Relaxed structures from a DFT study of the aqueous equilibrium [Cu(H3SiO4)(H2O)5]⁺ ⇌ [Cu(H3SiO4)(OH)(H2O)3] + H2O + H⁺; ligand, in any protonation state: silicate

They can include metastable forms and fragments. Learned potentials proposed many of the starting structures.

A dissolved species (1 Cu, 13 H, 9 O and 1 Si atoms, charge +1, doublet), relaxed in B3LYP-D4 in a continuum of water:
24
pbc="F F F"
Cu -0.598 0.457 0.606
O -0.372 -1.158 -0.388
Si 0.779 -1.474 -1.434
O 2.237 -1.416 -0.641
O 0.631 -2.907 -2.225
O 0.734 -0.312 -2.616
O -0.836 2.158 1.684
O -0.886 -0.681 2.34
O -0.443 1.644 -1.106
O -2.941 0.565 0.376
O 1.707 0.685 1.116
H 0.1 2.436 -0.96
H -1.758 2.28 1.965
H -0.547 -1.578 2.181
H 2.068 1.517 0.774
H -3.349 -0.278 0.627
H 0.725 -3.726 -1.715
H 3.055 -1.59 -1.129
H 1.449 -0.245 -3.267
H -0.308 2.178 2.5
H -3.186 0.686 -0.555
H 2.12 -0.014 0.564
H 0.016 1.126 -1.81
H -0.396 -0.355 3.114

A dissolved species (1 Cu, 9 H, 7 O and 1 Si atoms, charge +1, doublet), relaxed in B3LYP-D4 in a continuum of water:
18
pbc="F F F"
Cu -0.671 0.728 -0.683
O -0.417 -0.942 0.135
Si 0.697 -1.584 1.076
O 1.314 -0.324 1.974
O 0.13 -2.777 2.054
O 1.916 -2.377 0.308
O -1.684 -0.212 -2.147
O -1.137 2.442 -1.585
O 0.334 1.757 0.691
H 2.102 -0.454 2.523
H -0.62 -2.572 2.631
H 2.407 -1.899 -0.375
H -1.892 -1.119 -1.865
H -2.527 0.191 -2.42
H -1.188 2.407 -2.556
H -0.578 3.209 -1.371
H 0.841 1.125 1.273
H 0.972 2.399 0.338

A dissolved species (1 Cu, 13 H, 9 O and 1 Si atoms, charge +1, doublet), relaxed in B3LYP-D4 in a continuum of water:
24
pbc="F F F"
Cu -0.379 0.47 0.7
O -0.374 0.433 -1.212
Si 0.404 -0.597 -2.136
O -0.135 -2.118 -1.727
O 2.028 -0.478 -1.841
O 0.238 -0.36 -3.753
O 1.983 0.104 0.894
O -2.708 0.829 0.851
O -0.133 2.539 0.632
O -0.727 -1.569 0.86
O -0.334 0.619 2.726
H 0.277 -2.904 -2.117
H 2.646 -1.065 -2.301
H -0.631 -0.508 -4.155
H 2.237 -0.08 -0.036
H 2.431 0.933 1.118
H -3.186 0.082 1.244
H -2.963 1.594 1.391
H 0.455 2.888 1.322
H 0.273 2.797 -0.212
H -0.137 -1.994 1.503
H -0.538 -1.998 -0.01
H 0.405 0.12 3.113
H -1.136 0.262 3.146

A dissolved species (1 Cu, 13 H, 9 O and 1 Si atoms, charge +1, doublet), relaxed in B3LYP-D4 in a continuum of water:
24
pbc="F F F"
Cu -0.599 0.385 0.553
O -0.237 -1.229 -0.407
Si 0.909 -1.462 -1.48
O 2.383 -1.234 -0.764
O 0.967 -2.97 -2.131
O 0.685 -0.336 -2.685
O -0.969 2.081 1.609
O -0.795 -0.726 2.307
O -0.505 1.561 -1.156
O -2.931 0.232 0.251
O 1.715 0.835 1.009
H 0.029 2.361 -1.02
H -1.746 2.011 2.189
H -0.314 -1.566 2.221
H 2.168 0.142 0.483
H -3.348 1.078 0.024
H 0.24 -3.247 -2.71
H 3.194 -1.32 -1.288
H 1.341 -0.239 -3.392
H -0.231 2.331 2.19
H -3.399 -0.065 1.046
H 1.918 0.62 1.932
H -0.054 1.051 -1.873
H -0.419 -0.292 3.092

A dissolved species (1 Cu, 11 H, 8 O and 1 Si atoms, charge +1, doublet), relaxed in B3LYP-D4 in a continuum of water:
21
pbc="F F F"
Cu -0.118 -1.177 0.542
O -0.171 1.235 0.63
Si 0.596 1.894 -0.675
O -0.38 1.437 -1.929
O 0.792 3.508 -0.616
O 2.07 1.237 -0.709
O -1.921 -1.219 1.439
O -1.111 -1.116 -1.238
O 0.742 -1.375 2.376
O 1.61 -1.266 -0.239
H 1.618 -1.788 2.297
H 1.55 -1.692 -1.107
H -0.934 -0.243 -1.669
H -2.642 -1.482 0.843
H -1.074 1.511 0.851
H 2.028 0.229 -0.547
H 0.042 4.092 -0.803
H -0.79 -1.785 -1.865
H -2.006 -1.782 2.227
H -0.155 1.688 -2.839
H 0.256 -1.906 3.03

A dissolved species with 12 outer waters (1 Cu, 37 H, 21 O and 1 Si atoms, charge +1, doublet), relaxed in B3LYP-D4 in a continuum of water:
60
pbc="F F F"
Cu 0.158 -0.031 1.293
O -0.414 0.082 -0.544
Si -0.111 -0.949 -1.727
O -0.549 -2.452 -1.195
O 1.476 -1.019 -2.149
O -0.958 -0.57 -3.094
O 2.517 -0.534 0.557
O -2.189 0.008 1.994
O 0.371 2.003 1.361
O -0.095 -2.085 1.411
O 0.889 -0.113 3.19
H -0.52 -3.231 -1.818
H 1.879 -0.139 -2.385
H -1.905 -0.326 -2.943
H 2.396 -0.786 -0.378
H 3.058 0.288 0.552
H -2.617 -0.527 1.283
H -2.45 0.942 1.851
H 1.106 2.259 1.981
H 0.59 2.397 0.478
H 0.72 -2.501 1.761
H -0.243 -2.453 0.506
H 1.474 -0.904 3.256
H 0.126 -0.268 3.818
O 0.716 3.067 -1.13
H -0.243 2.934 -1.319
H 0.867 4.024 -1.179
O 2.426 2.286 3.076
H 2.121 1.402 3.362
H 3.098 2.11 2.381
O 3.952 1.821 0.761
H 4.92 1.771 0.711
H 3.701 2.508 0.122
O -0.474 -4.423 -3
H -1.229 -5.027 -2.933
H -0.651 -3.871 -3.803
O -3.451 0.201 -2.238
H -3.101 1.056 -1.881
H -4.213 0.423 -2.793
O 2.424 -2.299 2.583
H 3.176 -2.813 2.908
H 2.741 -1.763 1.816
O -1.911 2.162 -1.151
H -1.363 1.366 -0.881
H -2.224 2.526 -0.297
O -1.373 -0.569 4.511
H -1.85 -0.386 3.664
H -1.679 0.107 5.134
O -2.283 2.756 1.576
H -2.57 3.475 2.158
H -1.307 2.69 1.671
O -0.833 -2.588 -5.008
H -1.671 -2.643 -5.493
H -0.933 -1.812 -4.409
O -3.224 -1.581 -0.053
H -2.429 -2.056 -0.36
H -3.442 -0.981 -0.799
O 2.455 1.46 -2.577
H 3.301 1.522 -2.108
H 1.847 2.057 -2.08

A dissolved species (1 Cu, 10 H, 8 O and 1 Si atoms, doublet), relaxed in B3LYP-D4 in a continuum of water:
20
pbc="F F F"
Cu 0.573 0.775 -0.589
O -1.313 0.46 -0.221
Si -1.846 -1.036 -0.049
O -1.239 -1.585 1.412
O -3.489 -1.197 -0.028
O -1.359 -2.018 -1.27
O 1.334 -0.498 1.318
O 0.371 2.499 0.523
O 0.72 -0.599 -1.935
O 2.489 1.427 -0.981
H -1.394 -2.512 1.647
H -3.967 -0.831 0.731
H -0.506 -1.622 -1.645
H 1.507 0.091 2.067
H 0.488 -0.948 1.538
H -0.445 2.404 1.043
H 1.078 2.666 1.17
H 1.602 -0.996 -1.894
H 2.596 2.393 -0.986
H 2.801 1.128 -1.852

A dissolved species (1 Cu, 8 H, 7 O and 1 Si atoms, doublet), relaxed in B3LYP-D4 in a continuum of water:
17
pbc="F F F"
Cu 0.49 0.921 -1.029
O -0.553 -0.554 -0.426
Si -0.735 -1.24 0.993
O -2.077 -2.199 1.062
O -0.813 -0.02 2.121
O 0.495 -2.2 1.524
O 1.116 -0.277 -2.593
O 1.439 2.326 -1.833
O 0.015 2.032 0.624
H -2.877 -1.878 0.621
H -0.758 -0.226 3.066
H 0.644 -3.044 1.074
H 1.277 0.215 -3.416
H 0.459 -0.959 -2.808
H 1.378 3.129 -1.296
H -0.26 1.42 1.355
H 0.761 2.555 0.963

A dissolved species (1 Cu, 6 H, 6 O and 1 Si atoms, doublet), relaxed in B3LYP-D4 in a continuum of water:
14
pbc="F F F"
Cu -0.543 -0.411 -0.145
O 1.353 -0.224 -0.566
Si 1.515 0.909 0.593
O -0.018 0.963 1.139
O 2.118 2.359 0.073
O 2.651 0.557 1.746
O -0.892 -1.887 -1.478
O -2.465 -0.527 0.464
H 1.618 2.812 -0.621
H 2.544 -0.285 2.21
H -0.223 -1.935 -2.181
H -1.754 -1.88 -1.928
H -2.778 0.278 0.911
H -3.127 -0.73 -0.217

A dissolved species (1 Cu, 10 H, 8 O and 1 Si atoms, doublet), relaxed in B3LYP-D4 in a continuum of water:
20
pbc="F F F"
Cu 0.594 0.933 0.97
O -1.164 0.408 0.37
Si -1.539 -0.347 -0.969
O -0.957 0.538 -2.248
O -3.149 -0.517 -1.267
O -0.815 -1.843 -0.952
O 2.131 1.678 1.778
O 1.593 -1.14 0.268
O 0.028 0.264 2.885
O 0.968 1.884 -0.86
H 0.841 -1.615 -0.148
H 2.703 2.073 1.104
H 0.392 1.479 -1.553
H -0.565 -0.503 2.82
H -3.668 -1.07 -0.665
H -0.935 0.156 -3.138
H -0.944 -2.443 -1.702
H 0.784 -0.033 3.417
H 1.882 1.761 -1.161
H 1.82 -1.662 1.053

A dissolved species (1 Cu, 10 H, 8 O and 1 Si atoms, doublet), relaxed in B3LYP-D4 in a continuum of water:
20
pbc="F F F"
Cu -0.74 -0.774 -0.353
O -0.842 1.123 0.071
Si 0.418 2.066 -0.206
O 0.122 3.685 -0.074
O 1.016 1.888 -1.723
O 1.578 1.642 0.925
O -1.999 -1.074 1.252
O 1.25 -1.135 0.968
O -0.956 -2.797 -0.691
O 0.109 -0.529 -2.068
H -0.079 4.035 0.806
H 2.453 2.05 0.847
H -1.978 -0.263 1.787
H -1.743 -1.793 1.853
H 1.504 -0.195 1.103
H 1.021 -1.461 1.852
H -1.839 -3.142 -0.477
H -0.808 -3.025 -1.624
H 0.778 0.951 -2.024
H 0.734 -1.253 -2.223

A dissolved species (1 Cu, 10 H, 8 O and 1 Si atoms, doublet), relaxed in B3LYP-D4 in a continuum of water:
20
pbc="F F F"
Cu -0.688 -0.779 -0.324
O -0.765 1.124 0.084
Si 0.516 2.043 -0.173
O 0.244 3.668 -0.06
O 1.142 1.843 -1.677
O 1.644 1.609 0.986
O -1.911 -1.045 1.316
O 1.27 -1.16 1.041
O -0.927 -2.794 -0.666
O 0.212 -0.565 -2.017
H 0.027 4.027 0.813
H 2.526 2.005 0.926
H -2.73 -1.547 1.166
H -2.192 -0.157 1.595
H 1.539 -0.224 1.175
H 1.002 -1.471 1.919
H -1.774 -3.171 -0.373
H -0.86 -3.008 -1.611
H 0.899 0.906 -1.973
H 0.827 -1.302 -2.147

A dissolved species (1 Cu, 10 H, 8 O and 1 Si atoms, doublet), relaxed in B3LYP-D4 in a continuum of water:
20
pbc="F F F"
Cu -0.326 -0.886 -0.179
O 0.771 -0.104 1.211
Si 0.678 1.473 1.5
O 1.403 2.366 0.305
O 1.519 1.977 2.83
O -0.903 1.916 1.675
O -1.322 -2.07 -1.539
O 0.248 0.852 -1.807
O 1.366 -1.908 -0.774
O -1.989 -0.018 0.284
H 1.154 2.03 -0.58
H 1.189 1.689 3.693
H -1.089 -3.014 -1.526
H -2.281 -2.032 -1.385
H 0.785 0.52 -2.544
H -0.531 1.251 -2.226
H 2.035 -1.777 -0.081
H 1.28 -2.87 -0.884
H -1.475 1.231 1.201
H -2.515 -0.624 0.827

A dissolved species with 12 outer waters (1 Cu, 34 H, 20 O and 1 Si atoms, doublet), relaxed in B3LYP-D4 in a continuum of water:
56
pbc="F F F"
Cu 0.169 0.704 -0.614
O -1.711 0.428 0.005
Si -2.337 -1.051 0.131
O -1.584 -1.771 1.415
O -3.971 -1.055 0.35
O -2.113 -1.919 -1.246
O 0.888 -0.53 1.398
O 0.182 2.494 0.359
O 0.081 -0.792 -1.845
O 1.936 1.315 -1.379
H -1.715 -2.748 1.552
H -4.315 -0.741 1.198
H -1.21 -1.602 -1.623
H 0.832 0.079 2.169
H 0.095 -1.106 1.483
H -0.509 2.486 1.063
H 1.024 2.668 0.847
H 0.902 -1.32 -1.778
H 2.694 1.336 -0.727
H 2.27 0.814 -2.163
O 2.838 -0.021 -3.596
H 1.97 -0.02 -4.077
H 3.475 0.431 -4.169
O -1.992 -4.433 1.646
H -2.042 -4.64 0.678
H -1.215 -4.912 1.971
O 2.622 -2.211 -1.83
H 2.955 -1.935 -0.947
H 2.897 -1.503 -2.446
O 3.934 1.308 0.393
H 3.464 1.793 1.108
H 3.863 0.354 0.628
O 2.309 2.763 2.077
H 2.54 3.621 2.464
H 1.759 2.294 2.751
O 0.513 1.289 3.47
H 0.439 1.029 4.4
H -0.383 1.593 3.187
O -2.235 -4.639 -1.071
H -2.17 -3.66 -1.21
H -1.461 -5.01 -1.522
O 3.336 -1.369 0.739
H 3.73 -1.982 1.376
H 2.423 -1.162 1.077
O 0.241 -0.017 -4.354
H -0.081 -0.745 -4.905
H 0.1 -0.318 -3.401
O -1.8 1.965 2.198
H -2.499 2.638 2.024
H -1.885 1.31 1.454
O -3.751 3.692 1.255
H -3.466 4.616 1.194
H -3.582 3.309 0.357
O -3.198 2.376 -1.085
H -2.626 1.642 -0.729
H -2.63 2.865 -1.699

A dissolved species with 12 outer waters (1 Cu, 36 H, 21 O and 1 Si atoms, doublet), relaxed in B3LYP-D4 in a continuum of water:
59
pbc="F F F"
Cu 1.041 0.472 0.395
O -0.448 -0.741 0.682
Si -0.811 -2.055 -0.161
O -0.755 -3.417 0.774
O 0.219 -2.21 -1.444
O -2.358 -2.04 -0.734
O -0.011 1.483 -1.523
O 2.54 1.847 0.244
O 2.154 -0.954 -0.325
O 0.179 1.874 1.647
O 2.134 -0.713 3.483
H 0.119 -3.489 1.211
H 1.093 -1.761 -1.198
H -2.567 -1.185 -1.193
H -0.049 2.425 -1.267
H -0.94 1.17 -1.633
H 3.153 1.597 -0.499
H 3.05 1.747 1.099
H 2.963 -0.614 -0.735
H -0.724 1.6 1.94
H 0.101 2.726 1.171
H 2.053 -1.47 2.859
H 1.225 -0.543 3.825
O 3.934 0.983 -1.884
H 3.216 0.991 -2.566
H 4.654 1.52 -2.249
O 1.721 0.91 -3.498
H 1.057 1.191 -2.813
H 1.674 1.582 -4.195
O 1.957 -2.772 1.591
H 2.691 -3.402 1.609
H 2.161 -2.133 0.845
O -4.633 0.186 1.876
H -5.195 0.202 2.666
H -4.657 -0.754 1.562
O -2.534 0.389 -1.937
H -2.532 0.211 -2.916
H -3.307 0.947 -1.765
O 0.69 3.881 -0.212
H 1.561 3.441 -0.111
H 0.862 4.834 -0.222
O 0.152 -1.363 -4.052
H 0.096 -1.716 -3.131
H 0.756 -0.592 -3.966
O -2.244 -0.216 -4.541
H -2.855 -0.898 -4.858
H -1.371 -0.682 -4.416
O -0.394 -0.276 4.559
H -0.362 0.469 5.178
H -1.034 0.002 3.856
O 3.671 1.338 2.595
H 3.085 0.611 2.938
H 3.588 2.058 3.239
O -1.942 0.446 2.445
H -1.492 -0.117 1.746
H -2.913 0.396 2.277
O -4.474 -2.393 0.967
H -3.722 -2.321 0.329
H -5.226 -2.7 0.439
